Relaxed structures from a DFT study of Pd on S's site in free-standing monolayer 2H-MoS2

They can include metastable forms and reference structures, such as a clean host or a free molecule. Learned potentials proposed many of the starting structures, and made any amorphous part.

A slab (Mo36PdS71, charge +2, net moment 2 μB), relaxed in r2SCAN+rVV10:
108
Lattice="19.0338 0 0 -9.5169 16.4837 0 0 0 19" pbc="T T F"
S -0.002 1.829 7.786
S 3.181 1.842 7.778
S 6.351 1.837 7.827
S 9.518 1.832 7.836
S 12.682 1.836 7.826
S 15.853 1.841 7.78
S -1.6 4.585 7.779
S 1.601 4.585 7.78
S 4.765 4.579 7.828
S 7.93 4.58 7.84
S 11.103 4.582 7.84
S 14.27 4.579 7.826
S -3.176 7.33 7.825
S 0.002 7.332 7.813
S 3.176 7.328 7.828
S 6.349 7.328 7.84
S 9.518 7.323 7.844
S 12.684 7.326 7.839
S -4.76 10.069 7.835
S -1.59 10.076 7.828
S 1.591 10.077 7.829
S 4.762 10.068 7.836
S 7.929 10.07 7.84
S 11.104 10.072 7.838
S -6.348 12.815 7.825
S -3.169 12.82 7.827
S 0.002 12.818 7.83
S 3.17 12.818 7.83
S 6.348 12.816 7.827
S 9.517 12.811 7.825
S -7.929 15.555 7.775
S -4.75 15.561 7.814
S -1.585 15.569 7.828
S 1.586 15.571 7.829
S 4.752 15.56 7.814
S 7.929 15.555 7.779
Mo 3.159 0.011 9.342
Mo 15.872 0.009 9.344
Mo 1.579 2.743 9.305
Mo -1.583 2.752 9.309
Mo 0 5.476 9.343
Mo -9.511 16.481 9.303
Mo 6.34 0.004 9.378
Mo 12.697 0.003 9.378
Mo 4.749 2.743 9.373
Mo 7.932 2.747 9.392
Mo 11.104 2.75 9.391
Mo 14.284 2.742 9.371
Mo -3.169 5.49 9.371
Mo 3.17 5.488 9.373
Mo 6.34 5.495 9.393
Mo 9.514 5.49 9.398
Mo 12.695 5.493 9.392
Mo -1.583 8.238 9.376
Mo 1.585 8.24 9.379
Mo 4.755 8.236 9.393
Mo 7.934 8.241 9.398
Mo 11.102 8.245 9.398
Mo 14.275 8.236 9.39
Mo -6.342 10.991 9.39
Mo -3.174 10.992 9.386
Mo -0.001 10.984 9.384
Mo 3.178 10.988 9.388
Mo 6.343 10.994 9.392
Mo 9.516 10.988 9.391
Mo -7.936 13.745 9.371
Mo -4.762 13.734 9.376
Mo -1.583 13.737 9.384
Mo 1.586 13.74 9.385
Mo 4.762 13.735 9.379
Mo 7.938 13.746 9.371
Mo -0.001 16.481 9.388
S 3.105 1.829 10.895
S 6.331 1.831 10.937
S 9.518 1.826 10.946
S 12.704 1.831 10.937
S 15.93 1.83 10.897
S -1.555 4.527 10.897
S 1.551 4.525 10.895
S 4.747 4.568 10.937
S 14.289 4.569 10.935
S -3.161 7.315 10.935
S 0.001 7.301 10.918
S 3.161 7.313 10.938
S 12.691 7.325 10.949
S -4.755 10.072 10.944
S -1.588 10.067 10.938
S 1.587 10.069 10.939
S 4.758 10.071 10.947
S 7.928 10.078 10.95
S 11.106 10.08 10.949
S -6.354 12.835 10.935
S -3.175 12.827 10.938
S 0.001 12.818 10.939
S 3.175 12.825 10.939
S 6.355 12.837 10.937
S 9.518 12.832 10.935
S -7.958 15.624 10.894
S -4.778 15.577 10.916
S -1.594 15.57 10.939
S 1.595 15.572 10.939
S 4.78 15.576 10.92
S 7.96 15.63 10.895
S 7.924 4.576 10.951
S 11.109 4.578 10.95
S 6.342 7.325 10.951
S 9.518 7.323 10.954
Pd -0.001 1.821 11.225

A slab (Mo36PdS71, charge +1, net moment 1 μB), relaxed in r2SCAN+rVV10:
108
Lattice="19.0338 0 0 -9.5169 16.4837 0 0 0 19" pbc="T T F"
S 0 1.831 7.786
S 3.185 1.84 7.781
S 6.351 1.835 7.833
S 9.517 1.834 7.844
S 12.684 1.835 7.834
S 15.849 1.84 7.782
S -1.6 4.584 7.783
S 1.6 4.585 7.782
S 4.766 4.583 7.832
S 7.933 4.581 7.847
S 11.101 4.58 7.847
S 14.268 4.582 7.833
S -3.178 7.328 7.833
S 0 7.335 7.82
S 3.179 7.329 7.833
S 6.348 7.327 7.847
S 12.686 7.326 7.847
S -4.761 10.071 7.843
S -1.588 10.075 7.836
S 1.588 10.075 7.836
S 4.761 10.071 7.843
S 7.931 10.07 7.846
S 11.102 10.069 7.846
S -6.345 12.813 7.832
S -3.171 12.817 7.835
S 0 12.82 7.838
S 3.171 12.817 7.836
S 6.345 12.813 7.833
S 9.517 12.812 7.831
S -7.932 15.552 7.781
S -4.75 15.563 7.818
S -1.582 15.568 7.836
S 1.583 15.568 7.836
S 4.75 15.563 7.82
S 7.932 15.553 7.781
S 9.517 7.325 7.852
Mo 0 0.002 9.305
Mo 3.157 0.008 9.344
Mo 15.877 0.008 9.346
Mo -1.583 2.745 9.306
Mo 1.584 2.745 9.305
Mo 0 5.477 9.346
Mo 6.342 0.002 9.382
Mo 9.517 0 9.394
Mo 12.692 0.002 9.384
Mo 4.75 2.745 9.375
Mo 7.928 2.747 9.397
Mo 11.106 2.747 9.398
Mo 14.284 2.746 9.376
Mo -3.167 5.487 9.376
Mo 3.167 5.487 9.375
Mo 6.343 5.493 9.398
Mo 9.517 5.494 9.405
Mo 12.691 5.493 9.398
Mo -4.757 8.239 9.397
Mo -1.587 8.237 9.383
Mo 1.587 8.237 9.383
Mo 4.757 8.239 9.397
Mo 7.93 8.242 9.404
Mo 11.104 8.242 9.404
Mo -6.346 10.991 9.396
Mo -3.172 10.988 9.393
Mo 0 10.987 9.391
Mo 3.172 10.988 9.394
Mo 6.346 10.991 9.397
Mo 9.517 10.991 9.397
Mo -7.934 13.744 9.374
Mo -4.762 13.737 9.382
Mo -1.587 13.737 9.391
Mo 1.587 13.737 9.391
Mo 4.762 13.737 9.383
Mo 7.934 13.744 9.375
S 3.107 1.828 10.895
S 6.328 1.83 10.94
S 12.706 1.83 10.941
S 15.928 1.828 10.896
S -1.55 4.522 10.896
S 1.551 4.522 10.896
S 4.745 4.57 10.938
S 14.289 4.571 10.939
S -3.163 7.312 10.94
S 0 7.3 10.921
S 3.163 7.312 10.94
S -4.757 10.074 10.95
S -1.585 10.066 10.943
S 1.585 10.066 10.943
S -6.352 12.835 10.939
S -3.178 12.825 10.942
S 0 12.82 10.944
S 3.177 12.825 10.943
S 6.352 12.835 10.94
S 9.517 12.836 10.937
S -7.961 15.626 10.895
S -4.78 15.58 10.919
S -1.593 15.57 10.943
S 1.592 15.569 10.944
S 4.78 15.58 10.921
S 7.962 15.626 10.895
S 9.517 1.829 10.951
S 7.926 4.575 10.955
S 11.107 4.576 10.955
S 6.34 7.323 10.955
S 9.517 7.326 10.959
S 12.694 7.324 10.955
S 4.757 10.074 10.951
S 7.931 10.078 10.954
S 11.103 10.079 10.954
Pd 0.002 1.829 11.219

A slab (Mo36PdS71), relaxed in r2SCAN+rVV10:
108
Lattice="19.0338 0 0 -9.5169 16.4837 0 0 0 19" pbc="T T F"
S 0.001 1.831 7.777
S 3.183 1.839 7.775
S 6.348 1.834 7.826
S 9.517 1.834 7.835
S 12.687 1.835 7.826
S 15.854 1.84 7.776
S -1.598 4.582 7.776
S 1.598 4.583 7.775
S 4.763 4.581 7.825
S 7.932 4.58 7.838
S 11.102 4.58 7.837
S 14.272 4.581 7.825
S -3.177 7.327 7.826
S 0 7.332 7.814
S 3.177 7.327 7.826
S 6.346 7.326 7.838
S 9.517 7.326 7.841
S 12.688 7.326 7.838
S -4.761 10.072 7.836
S -1.588 10.074 7.829
S 1.588 10.074 7.829
S 4.761 10.072 7.835
S 7.931 10.072 7.838
S 11.103 10.071 7.838
S -6.346 12.816 7.827
S -3.172 12.818 7.83
S 0 12.82 7.831
S 3.172 12.818 7.829
S 6.347 12.816 7.826
S 9.517 12.815 7.826
S -7.933 15.555 7.776
S -4.752 15.564 7.815
S -1.584 15.568 7.829
S 1.584 15.569 7.829
S 4.753 15.564 7.814
S 7.934 15.556 7.776
Mo 0.001 0.004 9.304
Mo 3.156 0.009 9.344
Mo 15.879 0.009 9.343
Mo -1.581 2.745 9.306
Mo 1.584 2.745 9.303
Mo 0 5.475 9.344
Mo 6.341 0.002 9.379
Mo 9.517 0 9.387
Mo 12.694 0.002 9.378
Mo 4.749 2.745 9.372
Mo 7.928 2.746 9.391
Mo 11.107 2.746 9.39
Mo 14.287 2.745 9.371
Mo -3.166 5.486 9.372
Mo 3.166 5.486 9.372
Mo 6.342 5.493 9.391
Mo 9.517 5.493 9.395
Mo 12.692 5.493 9.39
Mo -4.756 8.239 9.391
Mo -1.586 8.237 9.379
Mo 1.586 8.237 9.379
Mo 4.756 8.239 9.39
Mo 7.93 8.242 9.396
Mo 11.104 8.242 9.396
Mo -6.346 10.992 9.391
Mo -3.172 10.988 9.388
Mo 0 10.987 9.385
Mo 3.173 10.989 9.387
Mo 6.346 10.992 9.39
Mo 9.517 10.992 9.391
Mo -7.934 13.746 9.372
Mo -4.762 13.738 9.379
Mo -1.587 13.737 9.385
Mo 1.588 13.737 9.385
Mo 4.763 13.739 9.378
Mo 7.935 13.746 9.372
S 3.105 1.829 10.896
S 6.328 1.83 10.937
S 9.518 1.83 10.945
S 12.707 1.83 10.936
S 15.931 1.828 10.896
S -1.549 4.521 10.896
S 1.55 4.52 10.895
S 4.746 4.571 10.935
S 7.927 4.576 10.948
S 11.108 4.575 10.948
S 14.289 4.571 10.935
S -3.163 7.311 10.937
S 0 7.3 10.92
S 3.163 7.312 10.937
S 6.34 7.324 10.949
S 12.694 7.323 10.949
S -4.757 10.073 10.946
S -1.584 10.066 10.94
S 1.585 10.067 10.939
S 4.757 10.074 10.945
S 7.93 10.078 10.949
S 11.103 10.078 10.949
S -6.352 12.835 10.938
S -3.177 12.824 10.94
S 0.001 12.82 10.94
S 3.178 12.825 10.939
S 6.352 12.836 10.936
S 9.517 12.836 10.935
S -7.962 15.629 10.896
S -4.78 15.58 10.92
S -1.592 15.57 10.939
S 1.593 15.57 10.939
S 4.781 15.58 10.919
S 7.963 15.628 10.896
S 9.517 7.325 10.952
Pd 0.008 1.831 11.225

A slab (Mo36PdS71), relaxed in HSE06:
108
Lattice="18.902 0 0 -9.451 16.3696 0 0 0 19" pbc="T T F"
S 0 1.819 7.761
S 3.156 1.83 7.761
S 6.303 1.823 7.808
S 9.451 1.822 7.817
S 12.6 1.823 7.807
S 15.747 1.83 7.761
S -1.588 4.546 7.761
S 1.587 4.546 7.761
S 4.73 4.549 7.808
S 7.877 4.549 7.82
S 11.025 4.549 7.82
S 14.172 4.55 7.808
S -3.155 7.275 7.807
S 0 7.28 7.795
S 3.155 7.275 7.807
S 6.303 7.275 7.82
S 9.451 7.275 7.825
S 12.599 7.275 7.82
S -4.728 10.002 7.817
S -1.577 10.004 7.809
S 1.577 10.005 7.809
S 4.728 10.002 7.817
S 7.877 10.001 7.82
S 11.025 10.001 7.82
S -6.303 12.727 7.808
S -3.15 12.729 7.809
S 0 12.732 7.81
S 3.151 12.73 7.809
S 6.304 12.728 7.807
S 9.451 12.727 7.808
S -7.882 15.45 7.761
S 7.884 15.449 7.761
S -4.721 15.457 7.795
S -1.573 15.461 7.809
S 1.574 15.461 7.809
S 4.722 15.458 7.795
Mo 0.001 0.009 9.285
Mo 3.133 0.01 9.317
Mo 15.77 0.01 9.317
Mo -1.567 2.724 9.284
Mo 1.568 2.724 9.284
Mo 4.715 2.727 9.346
Mo 14.187 2.727 9.346
Mo -3.144 5.448 9.346
Mo 0 5.437 9.317
Mo 3.144 5.448 9.346
Mo -7.88 13.651 9.346
Mo 7.88 13.651 9.346
Mo 6.296 0.002 9.351
Mo 9.451 0 9.36
Mo 12.606 0.002 9.351
Mo 7.872 2.728 9.364
Mo 11.03 2.728 9.364
Mo 6.298 5.455 9.365
Mo 9.451 5.455 9.371
Mo 12.604 5.455 9.365
Mo -4.723 8.182 9.364
Mo -1.575 8.179 9.351
Mo 1.575 8.18 9.351
Mo 4.723 8.182 9.364
Mo 7.875 8.185 9.371
Mo 11.027 8.185 9.371
Mo -6.302 10.916 9.364
Mo -3.151 10.912 9.36
Mo 0 10.911 9.357
Mo 3.151 10.913 9.359
Mo 6.302 10.916 9.364
Mo 9.451 10.916 9.365
Mo -4.73 13.643 9.351
Mo -1.577 13.642 9.357
Mo 1.577 13.642 9.356
Mo 4.73 13.644 9.351
S 3.086 1.815 10.863
S 6.284 1.817 10.902
S 9.451 1.817 10.91
S 12.618 1.817 10.902
S 15.816 1.815 10.863
S -1.54 4.494 10.863
S 1.539 4.493 10.863
S 4.713 4.54 10.901
S 7.872 4.544 10.915
S 11.031 4.544 10.915
S 14.189 4.54 10.901
S -3.14 7.262 10.902
S 0 7.25 10.883
S 3.14 7.262 10.902
S 6.296 7.273 10.915
S 9.451 7.275 10.919
S 12.606 7.273 10.915
S -4.723 10.004 10.91
S -1.573 9.997 10.903
S 1.574 9.997 10.903
S 4.724 10.005 10.91
S 7.875 10.009 10.915
S 11.027 10.009 10.915
S -6.307 12.747 10.902
S -3.155 12.736 10.903
S 0 12.732 10.903
S 3.155 12.737 10.903
S 6.308 12.747 10.902
S 9.451 12.746 10.901
S -7.904 15.518 10.863
S -4.747 15.472 10.884
S -1.581 15.462 10.903
S 1.582 15.462 10.903
S 4.748 15.473 10.883
S 7.905 15.518 10.863
Pd 0.001 1.819 11.239

A slab (Mo36PdS71, charge -1, net moment 1 μB), relaxed in r2SCAN+rVV10:
108
Lattice="19.0338 0 0 -9.5169 16.4837 0 0 0 19" pbc="T T F"
S 0 1.842 7.796
S 3.21 1.828 7.781
S 6.36 1.829 7.843
S 12.673 1.829 7.843
S 15.822 1.827 7.78
S -1.595 4.598 7.794
S 1.594 4.594 7.797
S 4.767 4.582 7.846
S 14.265 4.583 7.844
S 0 7.337 7.839
S -7.928 15.56 7.8
S -4.742 15.557 7.834
S 4.744 15.558 7.835
S 7.93 15.562 7.802
S 9.517 1.83 7.857
S 7.934 4.581 7.862
S 11.098 4.581 7.862
S -3.178 7.331 7.85
S 3.178 7.329 7.852
S 6.348 7.331 7.867
S 9.516 7.332 7.872
S 12.685 7.332 7.866
S -4.761 10.075 7.865
S -1.587 10.075 7.858
S 1.588 10.075 7.858
S 4.761 10.074 7.867
S 7.932 10.078 7.871
S 11.101 10.078 7.87
S -6.344 12.819 7.855
S -3.168 12.815 7.855
S 0.001 12.816 7.858
S 3.17 12.815 7.857
S 6.346 12.82 7.856
S 9.517 12.823 7.858
S -1.579 15.562 7.851
S 1.58 15.562 7.852
Mo 0.005 0.012 9.332
Mo 1.626 2.731 9.302
Mo 17.406 2.737 9.297
Mo 3.172 0.008 9.364
Mo 6.349 -0.002 9.399
Mo 12.686 -0.001 9.399
Mo 15.862 0.009 9.365
Mo 4.762 2.736 9.384
Mo 7.931 2.744 9.412
Mo 11.102 2.745 9.412
Mo 14.271 2.737 9.382
Mo -3.168 5.487 9.387
Mo -0.001 5.485 9.368
Mo 3.167 5.485 9.39
Mo 6.344 5.493 9.413
Mo 9.516 5.495 9.422
Mo 12.689 5.494 9.412
Mo -4.757 8.241 9.418
Mo -1.584 8.238 9.404
Mo 1.584 8.238 9.405
Mo 4.757 8.24 9.419
Mo 7.93 8.247 9.427
Mo 11.103 8.247 9.426
Mo -6.345 10.996 9.42
Mo -3.171 10.989 9.416
Mo 0 10.986 9.414
Mo 3.171 10.989 9.417
Mo 6.346 10.997 9.421
Mo 9.517 11 9.422
Mo -4.755 13.738 9.404
Mo -1.585 13.734 9.411
Mo 1.586 13.734 9.412
Mo 4.756 13.738 9.405
Mo -7.93 13.753 9.399
Mo 7.932 13.754 9.4
Mo 0 16.481 9.41
S 3.12 1.823 10.921
S 15.914 1.827 10.918
S -1.558 4.505 10.903
S 1.554 4.503 10.904
S 4.745 4.563 10.949
S 14.289 4.564 10.947
S 0 7.3 10.946
S -7.954 15.643 10.923
S -4.771 15.578 10.941
S 4.773 15.579 10.942
S 7.958 15.645 10.921
S 6.333 1.827 10.957
S 9.517 1.827 10.967
S 12.701 1.828 10.957
S 7.926 4.574 10.971
S 11.107 4.574 10.971
S -3.161 7.307 10.96
S 3.161 7.307 10.961
S 6.339 7.322 10.975
S 9.517 7.327 10.98
S 12.694 7.322 10.974
S -4.756 10.074 10.973
S -1.585 10.065 10.967
S 1.585 10.065 10.968
S 4.757 10.074 10.974
S 7.931 10.084 10.979
S 11.104 10.084 10.979
S -6.349 12.843 10.964
S -3.174 12.824 10.967
S 0 12.819 10.968
S 3.175 12.825 10.967
S 6.35 12.844 10.964
S 9.518 12.85 10.962
S -1.59 15.568 10.963
S 1.591 15.568 10.963
Pd 0.005 1.833 11.22

A slab (Mo36PdS71, charge -1, net moment 1 μB), relaxed in HSE06:
108
Lattice="18.902 0 0 -9.451 16.3696 0 0 0 19" pbc="T T F"
S 0 1.831 7.774
S 3.187 1.815 7.76
S 6.316 1.816 7.819
S 9.451 1.817 7.831
S 12.586 1.816 7.818
S 15.713 1.813 7.758
S 7.879 4.549 7.836
S 11.022 4.549 7.835
S -1.583 4.565 7.773
S 1.584 4.561 7.777
S 4.734 4.551 7.821
S 14.167 4.551 7.819
S -3.155 7.281 7.824
S 0.001 7.283 7.816
S 3.156 7.279 7.827
S 6.304 7.28 7.841
S 9.451 7.28 7.845
S 12.598 7.28 7.839
S -4.728 10.005 7.839
S -1.576 10.005 7.832
S 1.577 10.004 7.833
S 4.729 10.005 7.841
S 7.878 10.008 7.845
S 11.024 10.008 7.844
S -6.302 12.732 7.831
S -3.147 12.726 7.83
S 0.001 12.727 7.832
S 3.149 12.726 7.831
S 6.304 12.732 7.832
S 9.451 12.735 7.834
S -4.711 15.45 7.811
S 4.713 15.45 7.812
S -7.879 15.456 7.785
S -1.569 15.454 7.826
S 1.57 15.454 7.826
S 7.881 15.457 7.786
Mo 0.004 0.023 9.311
Mo 3.15 0.007 9.335
Mo 15.753 0.007 9.335
Mo 1.615 2.707 9.276
Mo 17.285 2.712 9.27
Mo 0 5.446 9.338
Mo 4.73 2.718 9.353
Mo 7.877 2.725 9.378
Mo 11.025 2.725 9.378
Mo 14.172 2.719 9.351
Mo 3.147 5.449 9.357
Mo -3.148 5.45 9.354
Mo 6.301 5.455 9.38
Mo 9.451 5.457 9.387
Mo 12.601 5.455 9.378
Mo -4.724 8.184 9.383
Mo -1.574 8.181 9.371
Mo 1.574 8.181 9.373
Mo 4.724 8.183 9.385
Mo 7.876 8.189 9.392
Mo 11.027 8.189 9.391
Mo -6.301 10.92 9.387
Mo -3.149 10.912 9.382
Mo 0.001 10.91 9.38
Mo 3.15 10.912 9.383
Mo 6.302 10.92 9.388
Mo 9.451 10.923 9.389
Mo -4.723 13.642 9.371
Mo -1.574 13.638 9.377
Mo 1.575 13.639 9.378
Mo 4.724 13.642 9.372
Mo -7.877 13.658 9.369
Mo 7.879 13.658 9.37
Mo -3.146 16.367 9.366
Mo 0 16.366 9.376
Mo 3.147 16.368 9.366
S 3.107 1.809 10.886
S 6.29 1.814 10.916
S 9.451 1.814 10.925
S 12.613 1.815 10.915
S 15.796 1.812 10.883
S -1.551 4.475 10.865
S 1.549 4.474 10.866
S 4.714 4.533 10.909
S 7.872 4.542 10.929
S 11.031 4.542 10.928
S 14.189 4.534 10.906
S -3.14 7.257 10.918
S 0 7.25 10.906
S 3.14 7.257 10.92
S 6.296 7.271 10.933
S 9.451 7.275 10.937
S 12.607 7.271 10.931
S -4.723 10.004 10.931
S -1.573 9.995 10.926
S 1.574 9.995 10.926
S 4.724 10.004 10.932
S 7.876 10.012 10.937
S 11.027 10.012 10.937
S -3.152 12.735 10.925
S 0 12.73 10.926
S 3.153 12.735 10.926
S -6.305 12.753 10.924
S 6.306 12.753 10.924
S 9.452 12.758 10.924
S -7.896 15.532 10.885
S -4.737 15.47 10.901
S -1.578 15.46 10.921
S 1.579 15.46 10.921
S 4.738 15.47 10.902
S 7.9 15.533 10.884
Pd 0.004 1.819 11.242

A slab (Mo36PdS71, charge -2, net moment 2 μB), relaxed in r2SCAN+rVV10:
108
Lattice="19.0338 0 0 -9.5169 16.4837 0 0 0 19" pbc="T T F"
S 0.001 1.832 7.815
S 3.205 1.821 7.803
S 15.831 1.821 7.804
S -1.593 4.61 7.804
S 1.594 4.611 7.804
S -7.906 15.546 7.805
S 7.907 15.545 7.804
S 6.357 1.828 7.864
S 9.518 1.831 7.879
S 12.678 1.828 7.864
S 4.764 4.581 7.865
S 7.934 4.579 7.882
S 11.101 4.579 7.882
S 14.271 4.581 7.865
S -3.175 7.337 7.865
S 0.001 7.349 7.851
S 3.176 7.337 7.864
S 6.347 7.328 7.882
S 9.518 7.326 7.888
S 12.689 7.328 7.883
S -4.757 10.073 7.88
S -1.586 10.081 7.872
S 1.587 10.082 7.872
S 4.759 10.073 7.879
S 7.931 10.071 7.882
S 11.105 10.071 7.883
S -6.336 12.812 7.865
S -3.164 12.816 7.872
S 0.001 12.82 7.874
S 3.165 12.816 7.872
S 6.337 12.812 7.865
S 9.518 12.815 7.865
S -4.738 15.556 7.85
S -1.578 15.563 7.872
S 1.579 15.563 7.872
S 4.739 15.556 7.85
Mo 1.621 2.766 9.314
Mo 17.415 2.765 9.314
Mo 9.516 16.446 9.314
Mo 4.755 2.735 9.402
Mo 7.93 2.744 9.432
Mo 11.105 2.744 9.432
Mo 14.28 2.735 9.402
Mo -3.159 5.497 9.402
Mo 0.001 5.498 9.381
Mo 3.16 5.497 9.402
Mo 6.34 5.492 9.428
Mo 9.518 5.493 9.44
Mo 12.695 5.492 9.429
Mo -4.755 8.242 9.432
Mo -1.583 8.247 9.418
Mo 1.584 8.247 9.417
Mo 4.756 8.242 9.432
Mo 7.93 8.242 9.44
Mo 11.105 8.242 9.44
Mo -6.342 10.992 9.432
Mo -3.169 10.99 9.431
Mo 0.001 10.991 9.429
Mo 3.17 10.99 9.431
Mo 6.344 10.992 9.432
Mo 9.517 10.994 9.429
Mo -7.922 13.746 9.402
Mo -4.752 13.736 9.418
Mo -1.584 13.735 9.429
Mo 1.585 13.735 9.429
Mo 4.753 13.736 9.417
Mo 7.923 13.746 9.402
Mo -6.34 16.482 9.381
Mo -3.168 16.478 9.417
Mo 0.001 16.48 9.431
Mo 3.169 16.478 9.417
Mo 6.342 16.481 9.381
S 3.106 1.826 10.927
S 15.93 1.826 10.927
S -1.548 4.521 10.926
S 1.549 4.521 10.926
S -7.96 15.63 10.926
S 7.961 15.629 10.927
S 6.328 1.825 10.974
S 9.518 1.828 10.986
S 12.707 1.825 10.974
S 4.735 4.565 10.96
S 7.923 4.575 10.987
S 11.112 4.575 10.988
S 14.3 4.565 10.96
S -3.158 7.314 10.974
S 0.001 7.311 10.957
S 3.159 7.314 10.974
S 6.338 7.321 10.988
S 9.517 7.326 10.994
S 12.697 7.321 10.988
S -4.755 10.075 10.986
S -1.584 10.069 10.982
S 1.585 10.07 10.982
S 4.756 10.075 10.986
S 7.932 10.082 10.988
S 11.103 10.082 10.988
S -6.347 12.838 10.974
S -3.174 12.824 10.982
S 0.001 12.82 10.985
S 3.175 12.824 10.982
S 6.348 12.838 10.974
S 9.518 12.848 10.961
S -4.77 15.575 10.957
S -1.589 15.568 10.982
S 1.591 15.568 10.982
S 4.771 15.575 10.957
Pd 0.002 1.832 11.197

A slab (Mo36PdS71, charge -2), relaxed in r2SCAN+rVV10:
108
Lattice="19.0338 0 0 -9.5169 16.4837 0 0 0 19" pbc="T T F"
S 0.001 1.834 7.816
S 3.215 1.829 7.798
S 15.824 1.822 7.797
S -1.582 4.586 7.818
S 1.603 4.611 7.802
S 0 7.342 7.85
S 7.908 15.544 7.801
S -7.922 15.569 7.818
S -4.742 15.558 7.848
S 4.731 15.552 7.844
S 6.362 1.833 7.861
S 9.518 1.83 7.876
S 12.674 1.823 7.863
S 4.777 4.588 7.858
S 7.945 4.582 7.88
S 11.108 4.579 7.885
S 14.274 4.573 7.872
S -3.175 7.32 7.876
S 3.183 7.336 7.862
S 6.355 7.337 7.881
S 9.524 7.331 7.892
S 12.692 7.325 7.891
S -4.762 10.071 7.889
S -1.591 10.073 7.877
S 1.584 10.078 7.873
S 4.76 10.074 7.878
S 7.935 10.079 7.886
S 11.103 10.078 7.892
S -6.349 12.822 7.876
S -3.174 12.815 7.877
S -0.007 12.814 7.874
S 3.162 12.813 7.869
S 6.333 12.814 7.865
S 9.513 12.825 7.874
S -1.581 15.561 7.871
S 1.575 15.56 7.868
Mo 17.404 2.716 9.328
Mo 1.633 2.764 9.294
Mo 9.475 16.468 9.333
Mo 3.186 0.018 9.38
Mo 4.761 2.739 9.395
Mo 7.935 2.746 9.43
Mo 11.104 2.741 9.432
Mo 14.272 2.722 9.404
Mo -3.157 5.473 9.415
Mo 0.02 5.495 9.381
Mo 3.169 5.494 9.396
Mo 6.353 5.498 9.423
Mo 9.525 5.495 9.441
Mo 12.7 5.486 9.435
Mo -4.753 8.235 9.44
Mo -1.578 8.237 9.422
Mo 1.584 8.24 9.416
Mo 4.761 8.244 9.431
Mo 7.936 8.25 9.442
Mo 11.109 8.246 9.448
Mo -6.348 10.998 9.44
Mo -3.171 10.989 9.437
Mo -0.004 10.985 9.429
Mo 3.171 10.99 9.429
Mo 6.341 10.994 9.433
Mo 9.516 11.005 9.438
Mo -4.757 13.744 9.422
Mo -1.59 13.732 9.429
Mo 1.579 13.731 9.426
Mo 4.748 13.734 9.416
Mo 7.912 13.749 9.407
Mo -7.939 13.761 9.416
Mo -3.172 16.481 9.414
Mo 0.001 16.481 9.428
Mo 3.164 16.476 9.415
Mo 6.338 16.482 9.377
S 3.112 1.843 10.92
S 15.92 1.804 10.945
S -1.534 4.499 10.919
S 1.567 4.512 10.915
S 7.937 15.637 10.945
S -7.967 15.656 10.923
S 6.333 1.829 10.971
S 9.516 1.825 10.985
S 12.701 1.818 10.976
S 14.297 4.549 10.968
S 4.747 4.569 10.953
S 7.929 4.577 10.985
S 11.113 4.571 10.99
S -3.153 7.302 10.978
S 0.004 7.303 10.96
S 3.165 7.313 10.972
S 6.343 7.324 10.986
S 9.52 7.328 10.998
S 12.7 7.317 10.995
S -4.758 10.073 10.992
S -1.585 10.064 10.984
S 1.585 10.065 10.979
S 4.754 10.074 10.986
S 7.93 10.087 10.992
S 11.101 10.087 10.996
S -6.353 12.85 10.979
S -3.178 12.825 10.984
S -0.004 12.817 10.983
S 3.17 12.822 10.979
S 6.341 12.839 10.976
S 9.505 12.857 10.972
S -4.774 15.581 10.959
S -1.592 15.569 10.978
S 1.586 15.564 10.978
S 4.763 15.57 10.955
Pd -0.017 1.821 11.203
